Relaxed structures from a DFT study of the Σ89 (994)[1-10] symmetric tilt grain boundary in bcc Mo

They can include metastable forms and reference structures, such as a clean host or a free molecule. Learned potentials proposed many of the starting structures, and made any amorphous part.

The cleaved cell (Mo106), relaxed in r2SCAN:
106
Lattice="4.4559 0 0 -2.2279 14.8622 0 0 0 38.5593" pbc="T T F"
Mo -1.113 11.867 6.552
Mo 1.115 13.271 6.939
Mo -1.113 14.827 7.373
Mo 1.115 8.212 7.678
Mo 3.343 1.39 7.812
Mo -1.113 9.644 8.02
Mo 1.115 2.934 8.273
Mo 1.115 11.125 8.37
Mo 3.343 4.395 8.691
Mo -1.113 12.62 8.899
Mo 1.115 5.948 9.088
Mo 1.115 14.11 9.375
Mo 3.343 7.377 9.465
Mo 1.115 0.761 9.845
Mo 1.115 8.928 10.027
Mo 3.343 2.256 10.296
Mo -1.113 10.415 10.524
Mo 1.115 3.768 10.739
Mo 1.115 11.937 11.025
Mo 3.343 5.261 11.185
Mo -1.113 13.436 11.524
Mo 1.115 6.776 11.653
Mo 3.343 0.084 11.987
Mo -1.113 8.278 12.157
Mo 1.115 1.594 12.428
Mo 1.115 9.783 12.675
Mo 3.343 3.099 12.88
Mo -1.113 11.279 13.165
Mo 1.115 4.605 13.331
Mo 1.115 12.775 13.647
Mo 3.343 6.126 13.779
Mo -1.113 14.268 14.105
Mo 1.115 7.623 14.284
Mo 3.343 0.91 14.569
Mo -1.113 9.119 14.792
Mo 1.115 2.414 14.984
Mo 1.115 10.616 15.266
Mo 3.343 3.939 15.429
Mo -1.113 12.113 15.769
Mo 1.115 5.43 15.878
Mo 1.115 13.603 16.244
Mo 3.343 6.968 16.401
Mo 1.115 0.243 16.739
Mo 1.115 8.444 16.884
Mo 3.343 1.723 17.102
Mo -1.113 9.957 17.43
Mo 1.115 3.276 17.563
Mo 1.115 11.432 17.9
Mo 3.343 4.785 17.963
Mo -1.113 12.911 18.321
Mo 1.115 6.193 18.353
Mo 1.115 14.465 18.959
Mo -1.113 7.837 19.097
Mo 1.115 1.174 19.347
Mo 3.343 2.705 19.423
Mo 1.115 9.319 19.374
Mo 3.343 5.289 20.704
Mo 1.115 6.82 20.66
Mo 1.115 12.023 20.72
Mo -1.113 13.557 20.679
Mo 1.115 3.748 21.042
Mo -1.113 10.475 21.142
Mo 3.343 2.189 21.781
Mo 1.115 9.043 21.932
Mo 1.115 0.754 22.195
Mo -1.113 7.498 22.421
Mo 1.115 14.139 22.578
Mo 1.115 5.896 22.939
Mo -1.113 12.58 23.036
Mo 3.343 4.418 23.299
Mo 1.115 11.133 23.457
Mo 1.115 2.929 23.779
Mo -1.113 9.631 23.981
Mo 3.343 1.435 24.277
Mo 1.115 8.14 24.498
Mo -1.113 14.799 24.751
Mo 3.343 6.626 24.959
Mo 1.115 13.289 25.171
Mo 1.115 5.1 25.42
Mo -1.113 11.794 25.613
Mo 3.343 3.604 25.905
Mo 1.115 10.308 26.11
Mo 1.115 2.091 26.403
Mo -1.113 8.785 26.574
Mo 3.343 0.591 26.882
Mo 1.115 7.28 27.059
Mo -1.113 13.936 27.336
Mo 3.343 5.763 27.553
Mo 1.115 12.454 27.779
Mo 1.115 4.242 28.051
Mo -1.113 10.946 28.246
Mo 3.343 2.75 28.53
Mo 1.115 9.462 28.708
Mo 1.115 1.192 29.088
Mo -1.113 7.939 29.202
Mo 1.115 14.623 29.442
Mo 1.115 6.447 29.67
Mo -1.113 13.079 29.839
Mo 3.343 4.946 30.211
Mo 1.115 11.629 30.259
Mo 1.115 3.465 30.546
Mo -1.113 10.09 30.748
Mo 3.343 2.023 30.872
Mo 1.115 8.667 31.185
Mo 3.343 7.114 31.629
Mo 1.115 5.695 32.007
